Relaxed structures: Pnnm CuSe2(010) on P-6m2 LiPd(10-11)

5 cells of CuSe2(010) on 7 of LiPd(10-11), with [100] along [2-1-1-3]; the film is strained by +0.4% and −1.8% in the plane and +1.3% along its normal. The learned potential PET-MAD placed the film on the substrate, for up to three pairs of terminations. DFT then relaxed up to 6 Å on each side of the interface, with the rest of the substrate held and the rest of the film rigid, and the same atoms of each slab alone.

The interface (20 Cu, 42 Li, 42 Pd and 40 Se atoms), relaxed in r2SCAN+rVV10:
144
Lattice="1.3801 4.7697 0 -17.9414 4.7697 0 0 0 38.4" pbc="T T F"
Pd -1.374 0.856 7.475
Li -12.417 3.393 7.472
Li -9.657 3.393 7.472
Li -6.896 3.393 7.472
Li -4.136 3.393 7.472
Li -1.376 3.393 7.472
Pd -16.555 5.625 7.475
Pd -13.795 5.625 7.475
Pd -11.035 5.625 7.475
Pd -8.275 5.625 7.475
Pd -5.514 5.625 7.475
Pd -2.754 5.625 7.475
Li -16.557 8.163 7.472
Li -13.797 8.163 7.472
Pd -5.517 2.121 9.442
Pd -2.757 2.121 9.442
Pd 0.003 2.121 9.442
Pd -15.178 6.89 9.442
Pd -12.418 6.89 9.442
Pd -9.657 6.89 9.442
Pd -6.897 6.89 9.442
Li -16.563 4.65 9.706
Li -13.803 4.65 9.706
Li -11.043 4.65 9.706
Li -8.282 4.65 9.706
Li -5.522 4.65 9.706
Li -2.762 4.65 9.706
Li -0.002 4.65 9.706
Pd -12.42 3.328 11.486
Pd -9.659 3.328 11.486
Pd -6.899 3.328 11.486
Pd -4.139 3.328 11.486
Pd -1.379 3.328 11.486
Pd -16.56 8.098 11.486
Pd -13.8 8.098 11.486
Li -2.761 1.138 11.789
Li -0.001 1.138 11.789
Li -15.182 5.908 11.789
Li -12.422 5.908 11.789
Li -9.662 5.908 11.789
Li -6.901 5.908 11.789
Li -4.141 5.908 11.789
Pd -11.054 4.549 13.428
Pd -8.322 4.504 13.419
Pd -13.802 4.55 13.477
Pd -5.536 4.47 13.459
Pd -2.753 4.504 13.483
Pd -16.536 4.569 13.49
Pd 0.011 4.554 13.5
Li -13.794 7.199 13.911
Li -16.538 7.248 14.006
Li -10.922 7.193 14.013
Li -4.17 2.408 14.075
Li -1.37 2.432 14.052
Li -7.017 2.433 14.173
Li -9.73 2.786 14.782
Pd -6.975 5.426 15.433
Pd -12.402 5.714 15.42
Pd -2.789 0.825 15.53
Pd 0.053 0.913 15.493
Pd -9.702 5.48 15.497
Pd -4.144 5.493 15.491
Pd -15.143 5.797 15.5
Li -13.792 3.672 16.013
Li 0.111 3.631 16.395
Li -5.578 3.598 16.523
Li -2.718 3.578 16.515
Li -14.939 8.556 16.608
Li -8.244 4.02 17.084
Pd -10.954 6.945 17.311
Pd -5.682 6.39 17.417
Pd -8.299 6.762 17.357
Li -11.334 4.474 17.512
Pd -1.294 1.617 17.615
Pd -4.223 1.72 17.672
Pd -13.657 6.442 17.729
Pd -16.504 6.69 17.728
Se -13.726 3.873 18.591
Se -16.286 9.232 18.603
Se -9.642 3.708 19.141
Li -0.975 4.475 19.127
Se -5.983 2.838 19.153
Li -4.2 4.717 19.245
Li -7.21 5.029 19.346
Se -2.665 2.524 19.396
Li -9.669 6.199 19.542
Li -15.435 5.346 19.763
Li -12.577 5.857 20.094
Li -0.344 1.806 20.318
Cu -12.432 8.375 21.12
Cu -16.034 9.032 21.118
Se -14.545 7.258 21.225
Cu -3.068 1.144 21.304
Cu -6.562 1.956 21.269
Cu -10.08 2.99 21.354
Se -0.357 3.966 21.579
Se -7.32 5.851 21.617
Se -10.831 6.714 21.623
Se -3.783 4.899 21.667
Se -16.996 5.786 23.063
Se -13.458 4.881 23.159
Se -6.207 3.166 23.33
Se -2.617 2.251 23.386
Se -9.782 4.128 23.387
Cu -14.797 6.858 23.774
Cu -0.408 3.177 23.993
Cu -3.982 4.214 24.041
Cu -7.557 5.134 24.003
Cu -11.19 6.034 24.009
Se -12.633 7.924 24.644
Se -16.108 8.826 24.576
Se -1.737 5.216 24.79
Se -5.352 6.152 24.76
Se -8.92 7.096 24.787
Se -0.665 2.302 26.416
Se -4.253 3.256 26.416
Se -7.841 4.21 26.416
Se -11.43 5.164 26.416
Se -15.018 6.118 26.416
Cu -2.883 1.306 27.143
Cu -6.471 2.26 27.143
Cu -10.06 3.214 27.143
Cu -13.648 4.168 27.143
Cu -17.236 5.122 27.143
Se -0.13 4.115 27.794
Se -3.719 5.069 27.794
Se -7.307 6.023 27.794
Se -10.895 6.977 27.794
Se -14.483 7.931 27.794
Se -2.637 2.141 29.714
Se -6.225 3.095 29.714
Se -9.813 4.048 29.714
Se -13.402 5.003 29.714
Se -16.99 5.956 29.714
Cu -0.392 3.248 30.096
Cu -3.98 4.202 30.096
Cu -7.568 5.156 30.096
Cu -11.157 6.109 30.096
Cu -14.745 7.063 30.096
Se -1.811 5.034 31.019
Se -5.399 5.988 31.019
Se -8.988 6.942 31.019
Se -12.576 7.896 31.019
Se -16.164 8.85 31.019

The strained slab of Pnnm CuSe2(010) alone (20 Cu and 40 Se atoms), relaxed in r2SCAN+rVV10:
60
Lattice="1.3801 4.7697 0 -17.9414 4.7697 0 0 0 24" pbc="T T F"
Se -0.745 2.183 6.499
Se -4.333 3.138 6.498
Se -7.922 4.091 6.497
Se -11.51 5.045 6.498
Se -15.098 5.999 6.497
Cu -2.914 1.351 7.418
Cu -6.502 2.306 7.417
Cu -10.091 3.259 7.416
Cu -13.68 4.213 7.416
Cu -17.267 5.167 7.418
Se -0.178 4.09 7.771
Se -3.766 5.045 7.769
Se -7.354 5.999 7.768
Se -10.943 6.953 7.768
Se -14.531 7.907 7.768
Se -2.646 2.228 9.729
Se -6.234 3.181 9.729
Se -9.822 4.135 9.728
Se -13.411 5.089 9.728
Se -16.998 6.043 9.729
Cu -0.427 3.226 10.417
Cu -4.016 4.179 10.422
Cu -7.605 5.132 10.421
Cu -11.193 6.086 10.421
Cu -14.781 7.039 10.422
Se -1.804 5.174 11.093
Se -5.393 6.127 11.092
Se -8.981 7.081 11.092
Se -12.569 8.035 11.092
Se -16.157 8.989 11.092
Se -0.699 2.313 12.864
Se -4.287 3.267 12.864
Se -7.875 4.221 12.864
Se -11.464 5.174 12.864
Se -15.052 6.128 12.864
Cu -2.917 1.317 13.591
Cu -6.505 2.271 13.591
Cu -10.093 3.225 13.591
Cu -13.681 4.179 13.591
Cu -17.27 5.133 13.591
Se -0.164 4.125 14.243
Se -3.752 5.079 14.243
Se -7.341 6.033 14.243
Se -10.929 6.987 14.243
Se -14.517 7.941 14.243
Se -2.67 2.151 16.162
Se -6.259 3.105 16.162
Se -9.847 4.059 16.162
Se -13.435 5.013 16.162
Se -17.023 5.967 16.162
Cu -0.426 3.258 16.544
Cu -4.014 4.212 16.544
Cu -7.602 5.166 16.544
Cu -11.19 6.12 16.544
Cu -14.779 7.074 16.544
Se -1.845 5.044 17.467
Se -5.433 5.998 17.467
Se -9.021 6.952 17.467
Se -12.61 7.906 17.467
Se -16.198 8.86 17.467
